Relaxed surfaces of MgSiGa2As4 (P2221)

Miller indices refer to the conventional cell with roughly a = 5.8 Å, b = 11.1 Å, c = 5.8 Å. A slab's termination, or an adsorbate's site, needn't be the most stable one. Unless it was free, the lattice is the bulk crystal's, which may come from another functional.

A (120) slab (24 As, 12 Ga, 6 Mg and 6 Si atoms), relaxed in r2SCAN+rVV10:
48
Lattice="5.6708 0 0 0 16.0736 0 0 0 24.5918" pbc="T T F"
As 5.477 1.293 6.718
As 0.281 12.894 7.067
As 0.099 4.995 7.176
As 0.011 8.981 7.207
Mg 4.535 15.034 7.446
Si 4.583 3.062 7.732
Ga 4.549 11.046 7.84
Ga 4.558 6.975 7.88
Mg 1.257 0.995 8.892
Si 1.301 13.022 9.17
As 2.711 14.93 9.249
As 2.823 3.017 9.26
Ga 1.371 5.006 9.338
Ga 1.318 8.991 9.29
As 2.638 11.052 9.358
As 2.761 7.017 9.451
As 5.543 0.832 11.109
As 5.562 13.074 11.087
Si 4.151 14.971 11.169
Ga 4.187 2.852 11.312
As 5.57 4.873 11.337
As 0.047 8.869 11.423
Mg 4.175 10.921 11.422
Ga 4.18 6.93 11.493
Ga 1.345 0.758 13.099
Mg 1.34 12.84 13.17
As 2.882 14.892 13.169
As 2.734 2.815 13.255
Ga 1.352 4.836 13.28
Si 1.316 8.79 13.423
As 2.708 6.856 13.483
As 2.726 10.687 13.505
As 5.596 0.67 15.141
As 5.474 12.709 15.234
Ga 4.206 2.681 15.254
As 5.658 4.671 15.332
As 5.546 8.831 15.343
Ga 4.153 14.771 15.301
Si 4.136 10.74 15.422
Mg 4.092 6.693 15.7
Ga 1.723 0.713 16.712
Ga 1.714 12.715 16.752
Si 1.747 4.626 16.86
Mg 1.7 8.727 17.146
As 2.935 2.693 17.416
As 2.846 14.78 17.385
As 3.117 10.868 17.525
As 2.641 6.395 17.873

A (120) slab (24 As, 12 Ga, 6 Mg and 6 Si atoms), relaxed in r2SCAN+rVV10:
48
Lattice="5.6708 0 0 0 16.0736 0 0 0 24.4422" pbc="T T F"
As 2.533 3.31 6.862
As 2.995 11.467 6.917
As 3.035 7.067 7.085
As 3.01 15.351 7.062
Mg 1.719 9.313 7.414
Ga 1.709 1.178 7.736
Si 1.697 5.267 7.722
Ga 1.768 13.346 7.727
Mg 4.13 3.203 8.949
As 5.531 5.357 9.072
Si 4.188 7.33 9.15
Ga 4.084 11.256 9.079
As 5.529 9.256 9.166
As 5.564 13.219 9.324
Ga 4.146 15.243 9.269
As 5.634 1.16 9.384
As 2.822 7.215 11.084
As 2.811 2.964 11.196
Mg 1.384 5.087 11.173
Ga 1.319 9.207 11.199
As 2.785 11.205 11.189
Si 1.337 1.123 11.319
Ga 1.319 13.156 11.317
As 2.646 15.222 11.272
Si 4.172 3.07 13.124
Ga 4.155 7.111 13.125
As 5.647 1.229 13.246
As 5.481 5.044 13.17
Ga 4.155 11.059 13.243
As 5.62 9.062 13.253
Mg 4.219 15.18 13.269
As 5.657 13.052 13.358
As 2.798 3.033 15.058
As 2.729 7.047 15.119
Ga 1.31 5.024 15.173
As 2.694 11.011 15.276
Si 1.353 12.937 15.292
Ga 1.249 9.01 15.363
As 2.695 14.91 15.37
Mg 1.295 0.99 15.493
Ga 4.544 3.015 16.706
Ga 4.604 6.92 16.715
Si 4.533 15 16.72
Mg 4.554 10.953 17.029
As 0.174 4.915 17.38
As 0.2 13.2 17.357
As 0.159 8.8 17.525
As 5.368 0.883 17.581

A (101) slab (24 As, 12 Ga, 6 Mg and 6 Si atoms), relaxed in r2SCAN+rVV10 with the first 16 atoms held:
48
Lattice="8.1152 0 0 0 11.1162 0 0 0 24.6775" pbc="T T F"
As 5.122 0 11.216
Ga 2.972 4.162 11.335
Ga 7.03 4.165 11.335
As 0.973 5.558 11.306
Si 7.03 9.722 11.335
Mg 2.972 9.753 11.335
As 4.971 5.558 11.364
As 0.822 0 11.454
As 2.828 2.767 13.335
As 6.956 8.349 13.266
Si 0.896 1.394 13.364
Mg 4.953 1.363 13.364
As 7.079 2.767 13.392
Ga 0.896 6.952 13.364
Ga 4.953 6.955 13.364
As 2.951 8.349 13.461
As 1.175 11.096 6.759
As 5.047 5.803 7.103
As 4.857 0.293 7.201
As 0.986 5.631 7.157
Mg 7.056 10.019 7.454
Si 2.946 10.136 7.706
Ga 3.087 4.547 7.829
Ga 7.006 4.557 7.759
Mg 1.019 1.188 9.108
As 2.991 8.332 9.171
Si 5.079 1.383 9.287
As 7.032 2.712 9.295
Ga 0.953 6.924 9.252
Ga 5.059 6.95 9.304
As 3.099 2.688 9.393
As 7.082 8.361 9.392
As 4.929 5.504 15.306
As 0.953 11.107 15.283
Ga 2.866 4.136 15.408
As 0.834 5.537 15.402
Si 2.868 9.739 15.403
Ga 6.947 4.109 15.456
Mg 6.974 9.632 15.56
As 4.826 11.085 15.58
Si 4.781 1.84 16.938
Ga 4.943 7.308 16.939
Ga 0.781 7.328 17.007
Mg 0.901 1.719 17.144
As 2.85 8.585 17.477
As 6.733 2.851 17.564
As 3.019 3.092 17.654
As 6.911 8.333 17.857

A (021) slab (24 As, 12 Ga, 6 Mg and 6 Si atoms), relaxed in r2SCAN+rVV10 with the first 16 atoms held:
48
Lattice="5.805 0 0 0 15.8808 0 0 0 24.3669" pbc="T T F"
As 1.5 9.831 11.129
Ga 0 3.925 11.205
As 1.41 5.915 11.2
Ga 0 7.905 11.195
Mg 0 11.889 11.181
As 1.621 13.856 11.2
Mg 0 15.823 11.219
As 1.5 2 11.27
As 4.305 3.899 13.131
As 4.184 0 13.184
Si 2.902 1.988 13.181
Ga 2.902 5.952 13.187
As 4.395 7.94 13.184
Ga 2.902 9.928 13.182
As 4.305 11.982 13.237
Si 2.902 13.892 13.188
As 1.748 5.727 6.989
As 1.924 9.774 7.02
As 1.559 1.886 7.115
As 1.671 13.867 7.185
Mg 0.36 7.823 7.484
Mg 0.326 11.697 7.508
Ga 0.424 3.908 7.722
Ga 0.372 15.789 7.765
Ga 2.85 5.927 9.145
Si 2.834 9.835 9.128
Ga 2.887 1.913 9.182
As 4.347 3.917 9.233
As 4.295 7.941 9.247
As 4.193 11.802 9.176
Si 2.876 13.767 9.166
As 4.249 15.723 9.168
As 1.577 2.057 15.132
As 1.44 13.925 15.078
As 1.448 6.003 15.204
Ga 5.793 7.982 15.208
As 1.385 9.975 15.16
Ga 5.751 11.972 15.24
Mg 5.681 0.101 15.325
Mg 5.666 3.977 15.344
Si 3.229 5.989 16.65
Si 3.275 2.05 16.684
Ga 3.274 9.99 16.676
Ga 3.273 13.973 16.683
As 4.43 7.886 17.33
As 4.511 11.979 17.404
As 4.255 0.172 17.602
As 4.157 4.046 17.572

A (001) slab (32 As, 16 Ga, 8 Mg and 8 Si atoms), relaxed in r2SCAN+rVV10:
64
Lattice="11.1162 0 0 0 11.61 0 0 0 25.6616" pbc="T T F"
As 6.243 3.858 7.149
As 10.434 4.942 7.134
As 8.094 2.149 7.221
As 8.915 6.895 7.242
Mg 1.384 5.92 8.381
Si 9.997 8.75 8.509
Ga 7.184 5.721 8.638
Si 9.614 3.316 8.717
Mg 0.537 10.859 8.696
Ga 7.398 0.431 8.81
Ga 3.395 7.9 8.783
Ga 4.78 3.179 8.921
As 0.037 1.688 9.677
As 8.329 10.016 9.743
As 2.846 4.323 9.892
As 5.612 7.219 9.886
As 5.566 1.265 10.127
As 0.132 7.443 10.053
As 2.642 10.082 10.058
As 8.296 4.367 10.317
Si 1.463 2.864 11.238
Mg 9.73 0.045 11.294
Ga 4.226 5.806 11.351
Ga 6.951 8.704 11.356
Mg 9.903 5.882 11.521
Si 1.366 8.736 11.523
Ga 4.051 11.514 11.462
Ga 6.901 2.834 11.558
As 2.745 1.537 12.706
As 2.77 7.251 12.726
As 0.171 4.157 12.782
As 5.597 10.165 12.784
As 8.346 1.446 12.935
As 5.519 4.36 12.878
As 10.945 9.962 12.88
As 8.371 7.342 12.956
Mg 1.213 0.077 14.141
Si 9.75 2.931 14.139
Ga 4.215 8.639 14.103
Ga 7.066 5.709 14.2
Ga 6.89 0.001 14.31
Ga 4.165 2.899 14.306
Mg 1.386 5.85 14.367
Si 9.653 8.669 14.424
As 2.82 10.172 15.345
As 5.55 7.07 15.534
As 10.984 1.638 15.609
As 8.474 4.277 15.604
As 5.504 1.414 15.776
As 8.27 10.128 15.77
As 2.787 4.211 15.918
As 11.079 7.493 15.984
Ga 6.337 8.984 16.741
Ga 7.722 2.095 16.879
Ga 3.718 6.236 16.852
Si 1.502 9.121 16.945
Mg 10.579 5.054 16.965
Ga 3.932 11.526 17.023
Si 1.119 2.945 17.152
Mg 9.732 0.115 17.281
As 2.201 1.09 18.419
As 3.022 7.954 18.44
As 4.874 9.663 18.513
As 0.682 10.747 18.527
